Relaxed structures from a DFT study of Hf(NMe2)4 adsorbed on amorphous Si3N4 with 4.3 NH2 and 4.3 NH per nm²

They can include metastable forms and reference structures, such as a clean host or a free molecule. Learned potentials proposed many of the starting structures, and made any amorphous part.

A slab (C8H52HfN50Si31), relaxed in r2SCAN+rVV10 with the first 39 atoms held:
142
Lattice="10.7284 0 0 0.5929 10.8538 0 0 0 33" pbc="T T F"
H 2.188 4.547 5
H 5.754 2.33 5.18
H 10.494 4.261 5.169
H 3.997 7.335 5.398
H 6.981 8.052 5.417
H 3.483 2.948 5.589
H 6.258 10.457 5.727
H 5.228 4.859 5.786
Si 1.007 4.577 5.898
H 1.956 8.568 6.009
H 10.335 1.802 6.179
N 3.734 6.919 6.282
Si 5.192 1.868 6.478
N 3.711 2.662 6.536
N 8.811 6.255 6.483
H 2.967 10.382 6.474
N 5.474 0.144 6.553
H 8.732 0.884 6.606
H 11.187 8.916 6.608
N 0.959 6.191 6.706
Si 7.428 7.49 6.714
N 8.138 0.096 6.828
Si 4.791 5.75 6.882
Si 2.231 7.385 6.867
N 10.335 8.554 7.019
N 1.193 3.546 7.276
Si 10.277 6.88 7.401
N 3.258 10.443 7.433
Si 10.619 2.415 7.501
N 6.178 6.616 7.522
Si 6.697 0.455 7.707
N 6.376 2.136 7.84
Si 2.889 3.427 7.774
Si 9.291 9.658 7.783
Si 8.696 4.95 7.914
N 7.897 8.588 7.904
N 9.094 3.269 7.985
N 3.942 4.813 8.137
N 2.371 7.853 8.543
Si 2.211 0.777 8.618
N 0.487 1.086 8.579
Si 3.506 9.248 8.628
Si 7.55 2.99 8.761
N 9.803 5.957 8.777
N 7.285 4.709 8.948
N 3.06 2.232 9.019
N 5.03 8.673 9.03
Si 6.712 8.973 9.105
Si 6.454 6.225 9.222
N 7.009 10.671 9.291
N 9.576 10.446 9.389
N 3.323 10.525 9.819
Si 10.513 0.108 9.945
Si 3.939 5.046 9.852
Si 1.956 7.043 10.126
N 8.071 2.143 10.176
N 5.033 6.25 10.204
N 7.03 7.641 10.186
Si 7.718 0.407 10.259
N 2.326 5.302 10.316
Si 10.025 5.679 10.437
H 5.57 3.596 10.557
Si 4.757 7.904 10.619
Si 3.608 2.376 10.686
N 4.584 3.739 10.741
N 10.552 4.023 10.689
N 0.859 9.528 10.732
N 11.104 6.955 10.821
Si 9.528 2.665 11.125
N 3.067 7.964 11.137
N 10.501 1.24 11.291
Si 4.178 10.576 11.313
Si 1.429 4.215 11.382
N 4.532 1.129 11.477
N 8.689 5.859 11.477
N 2.179 2.648 11.618
Si 10.552 8.418 11.645
Si 7.901 7.369 11.688
N 5.179 9.216 11.722
H 6.157 9.491 11.738
H 8.19 5.035 11.777
N 7.259 0.259 11.921
Si 2.072 9.223 11.913
N 8.961 8.605 11.979
Si 1.233 1.33 12.268
H 8.205 10.186 12.274
N 2.805 10.718 12.36
Si 5.91 1.114 12.517
H 5.509 3.42 12.624
N 8.905 3.105 12.689
H 7.147 3.104 12.84
N 6.175 2.768 13.047
N 1.377 4.9 12.965
H 0.941 5.809 13.042
N 6.76 7.045 12.965
N 0.931 8.61 13.01
H 9.462 3.834 13.116
H 5.95 7.642 13.063
H 8.888 2.332 13.345
H 1.031 4.271 13.68
H 1.087 7.929 13.736
N 0.754 1.809 13.864
H 7.212 6.983 13.869
H 3.583 5.238 13.968
H 5.349 5.182 13.99
H 7.224 9.406 14.11
N 5.666 0.463 14.207
H 3.557 0.63 14.207
H 4.733 9.829 14.159
H 0.156 1.131 14.324
H 8.299 10.762 14.442
H 1.541 1.988 14.478
H 7.537 5 14.467
C 4.458 5.111 14.617
C 7.305 10.359 14.642
C 4.92 10.817 14.588
H 9.197 4.699 14.988
Hf 5.921 2.516 15.348
N 4.396 3.845 15.338
C 8.144 4.654 15.306
H 4.491 5.961 15.318
H 2.304 3.936 15.582
N 7.767 3.313 15.703
H 7.213 10.18 15.711
H 4.836 10.766 15.672
H 8.035 5.373 16.134
H 9.719 2.695 16.204
C 3.215 3.784 16.177
H 3.143 2.816 16.679
C 8.718 2.771 16.654
H 3.222 4.569 16.949
H 8.414 1.775 16.983
N 5.628 1.521 17.128
H 5.972 10.279 17.203
H 8.814 3.409 17.547
H 5.836 3.59 17.607
C 5.447 0.291 17.858
C 5.695 2.617 18.097
H 4.527 0.314 18.464
H 6.279 0.112 18.556
H 4.769 2.691 18.683
H 6.533 2.487 18.796

A slab (C8H52HfN50Si31), relaxed in r2SCAN+rVV10 with the first 39 atoms held:
142
Lattice="10.7284 0 0 0.5929 10.8538 0 0 0 33" pbc="T T F"
H 2.188 4.547 5
H 5.754 2.33 5.18
H 10.494 4.261 5.169
H 3.997 7.335 5.398
H 6.981 8.052 5.417
H 3.483 2.948 5.589
H 6.258 10.457 5.727
H 5.228 4.859 5.786
Si 1.007 4.577 5.898
H 1.956 8.568 6.009
H 10.335 1.802 6.179
N 3.734 6.919 6.282
Si 5.192 1.868 6.478
N 3.711 2.662 6.536
N 8.811 6.255 6.483
H 2.967 10.382 6.474
N 5.474 0.144 6.553
H 8.732 0.884 6.606
H 11.187 8.916 6.608
N 0.959 6.191 6.706
Si 7.428 7.49 6.714
N 8.138 0.096 6.828
Si 4.791 5.75 6.882
Si 2.231 7.385 6.867
N 10.335 8.554 7.019
N 1.193 3.546 7.276
Si 10.277 6.88 7.401
N 3.258 10.443 7.433
Si 10.619 2.415 7.501
N 6.178 6.616 7.522
Si 6.697 0.455 7.707
N 6.376 2.136 7.84
Si 2.889 3.427 7.774
Si 9.291 9.658 7.783
Si 8.696 4.95 7.914
N 7.897 8.588 7.904
N 9.094 3.269 7.985
N 3.942 4.813 8.137
N 2.371 7.853 8.543
Si 2.26 0.795 8.616
N 0.538 1.137 8.562
Si 3.485 9.26 8.629
Si 7.496 3.029 8.838
N 9.803 5.961 8.787
N 7.273 4.74 8.89
N 3.074 2.262 8.999
N 4.979 8.627 9.002
Si 6.638 8.916 9.038
Si 6.424 6.199 9.215
N 7.1 10.53 9.343
N 9.643 10.524 9.315
Si 3.916 5.099 9.823
N 3.424 10.559 9.807
Si 10.523 0.269 9.898
Si 1.961 7.069 10.103
N 7.039 7.588 10.09
N 5.012 6.284 10.248
N 2.29 5.346 10.269
Si 10.036 5.742 10.448
N 7.787 2.46 10.46
Si 8.422 10.341 10.509
Si 3.65 2.45 10.624
N 4.629 3.794 10.598
Si 4.703 7.943 10.618
N 0.961 9.682 10.613
N 10.527 4.111 10.824
N 11.107 7.054 10.764
N 3.033 7.993 11.142
N 4.739 1.27 11.24
N 10.479 1.356 11.272
Si 9.433 2.776 11.276
Si 4.379 10.705 11.258
Si 1.462 4.262 11.396
Si 10.633 8.577 11.426
N 8.956 8.866 11.372
Si 6.448 1.778 11.542
H 5.082 4.029 11.474
N 8.72 6.019 11.504
Si 7.915 7.508 11.538
N 2.222 2.697 11.588
N 5.26 9.278 11.592
Si 2.144 9.367 11.834
N 7.384 0.393 11.9
Si 1.267 1.397 12.227
H 8.593 5.333 12.24
N 2.943 10.832 12.314
H 5.748 9.104 12.467
H 7.815 10.655 12.703
N 6.194 2.864 12.84
N 9.007 3.203 12.911
N 0.861 8.815 12.881
N 1.578 4.973 12.959
N 7.032 7.634 13.015
H 1.215 5.908 13.081
H 6.906 3.489 13.183
H 6.469 6.833 13.281
H 8.566 2.446 13.423
H 5.359 2.813 13.399
H 9.853 3.441 13.421
H 0.975 8.139 13.622
H 1.353 4.381 13.747
N 0.786 1.813 13.841
H 4.497 5.648 13.774
H 7.613 7.871 13.82
H 4.845 0.342 13.988
H 4.185 7.365 14.047
H 10.73 1.265 14.175
H 1.544 1.696 14.505
C 4.285 6.4 14.551
H 9.658 6.911 14.575
H 6.394 0.126 14.826
H 3.446 9.954 14.81
C 5.311 0.166 14.968
H 3.303 6.129 14.968
H 9.643 9.391 15.245
H 8.41 5.874 15.273
H 5.779 4.378 15.533
C 9.055 6.731 15.481
H 5.094 1.051 15.588
N 5.315 6.444 15.569
N 5.419 9.806 15.58
N 8.264 7.887 15.843
C 3.977 9.822 15.763
C 9.088 9.048 16.132
C 5.462 5.166 16.234
H 3.63 8.878 16.207
H 9.755 6.45 16.284
Hf 6.273 8.104 16.267
H 3.66 10.631 16.442
H 8.468 9.885 16.479
H 4.521 4.831 16.697
H 9.822 8.842 16.927
H 6.215 5.219 17.027
N 6.169 8.113 18.306
H 7.702 6.686 18.488
H 4.665 9.565 18.507
C 7.001 7.247 19.114
C 5.279 8.906 19.125
H 6.405 6.519 19.687
H 4.601 8.276 19.721
H 7.598 7.82 19.839
H 5.836 9.539 19.833

A slab (H28N46Si31), relaxed in r2SCAN+rVV10 with the first 39 atoms held:
105
Lattice="10.7284 0 0 0.5929 10.8538 0 0 0 26" pbc="T T F"
H 2.188 4.547 5
H 5.754 2.33 5.18
H 10.494 4.261 5.169
H 3.997 7.335 5.398
H 6.981 8.052 5.417
H 3.483 2.948 5.589
H 6.258 10.457 5.727
H 5.228 4.859 5.786
Si 1.007 4.577 5.898
H 1.956 8.568 6.009
H 10.335 1.802 6.179
N 3.734 6.919 6.282
Si 5.192 1.868 6.478
N 3.711 2.662 6.536
N 8.811 6.255 6.483
H 2.967 10.382 6.474
N 5.474 0.144 6.553
H 8.732 0.884 6.606
H 11.187 8.916 6.608
N 0.959 6.191 6.706
Si 7.428 7.49 6.714
N 8.138 0.096 6.828
Si 4.791 5.75 6.882
Si 2.231 7.385 6.867
N 10.335 8.554 7.019
N 1.193 3.546 7.276
Si 10.277 6.88 7.401
N 3.258 10.443 7.433
Si 10.619 2.415 7.501
N 6.178 6.616 7.522
Si 6.697 0.455 7.707
N 6.376 2.136 7.84
Si 2.889 3.427 7.774
Si 9.291 9.658 7.783
Si 8.696 4.95 7.914
N 7.897 8.588 7.904
N 9.094 3.269 7.985
N 3.942 4.813 8.137
N 2.371 7.853 8.543
Si 2.205 0.774 8.621
N 0.483 1.079 8.579
Si 3.51 9.248 8.63
Si 7.537 2.994 8.781
N 9.811 5.95 8.786
N 7.29 4.713 8.935
N 3.045 2.24 9.012
N 5.032 8.668 9.045
Si 6.715 8.971 9.107
Si 6.456 6.212 9.223
N 7.023 10.662 9.285
N 9.585 10.412 9.41
Si 3.951 5.055 9.835
N 3.305 10.517 9.826
Si 10.516 0.113 9.955
Si 1.964 7.045 10.118
N 8.094 2.133 10.178
N 5.04 6.256 10.224
N 7.073 7.631 10.174
Si 7.722 0.378 10.291
N 2.328 5.316 10.296
Si 10.028 5.662 10.446
N 4.636 3.715 10.624
Si 4.747 7.91 10.639
Si 3.597 2.405 10.65
N 10.565 4.032 10.774
N 11.102 6.953 10.816
N 0.872 9.54 10.773
N 3.062 7.969 11.147
Si 9.519 2.663 11.159
N 10.522 1.246 11.29
Si 4.189 10.576 11.311
N 4.52 1.141 11.373
Si 1.469 4.229 11.409
H 5.123 3.985 11.469
N 8.674 5.829 11.471
N 2.196 2.648 11.625
Si 7.839 7.284 11.687
Si 10.632 8.387 11.652
N 5.189 9.222 11.726
H 6.161 9.524 11.794
N 7.241 0.244 11.923
Si 2.106 9.243 11.947
H 8.405 5.014 12.015
N 9.001 8.491 12.02
Si 6.01 1.281 12.14
Si 1.246 1.338 12.278
H 8.664 9.402 12.343
N 2.846 10.734 12.395
N 8.85 3.036 12.727
N 1.561 4.936 12.972
N 6.716 7.035 12.964
N 0.956 8.606 13.03
H 8.522 2.16 13.129
H 1.269 5.897 13.069
H 6.01 7.731 13.162
N 5.942 2.479 13.303
H 9.586 3.37 13.343
H 5.068 2.929 13.529
H 6.761 3.003 13.577
H 1.232 4.369 13.742
H 7.128 6.714 13.829
H 1.095 7.98 13.805
N 0.732 1.824 13.857
H 10.724 1.241 14.239
H 1.487 1.84 14.533

The free adsorbate (C8H24HfN4), relaxed in r2SCAN+rVV10:
37
C8H24HfN4
Hf -0.019 0.009 0.002
C -1.301 -2.106 -1.788
N -0.057 -1.597 -1.249
C 1.087 -2.314 -1.769
H -2.152 -1.537 -1.403
H -1.328 -2.042 -2.887
H -1.458 -3.162 -1.522
H 1.147 -2.246 -2.866
H 1.046 -3.384 -1.513
H 2.015 -1.908 -1.362
C -2.573 1.894 0.25
N -1.497 1.304 -0.511
C -1.531 1.691 -1.907
H -3.558 1.599 -0.143
H -2.52 1.575 1.292
H -2.533 2.993 0.227
H -0.719 1.209 -2.465
H -1.418 2.778 -2.038
H -2.475 1.398 -2.392
C -0.72 -1.946 2.399
N -0.329 -0.648 1.9
C -0.063 0.291 2.972
H -0.904 -2.632 1.571
H -1.637 -1.888 3.005
H 0.059 -2.388 3.039
H 0.252 1.261 2.57
H -0.954 0.465 3.594
H 0.739 -0.062 3.638
C 2.932 0.304 0.562
N 1.801 0.924 -0.095
C 2.158 2.182 -0.711
H 2.635 -0.63 1.05
H 3.739 0.065 -0.147
H 3.363 0.955 1.338
H 1.289 2.637 -1.19
H 2.547 2.901 0.026
H 2.937 2.053 -1.478
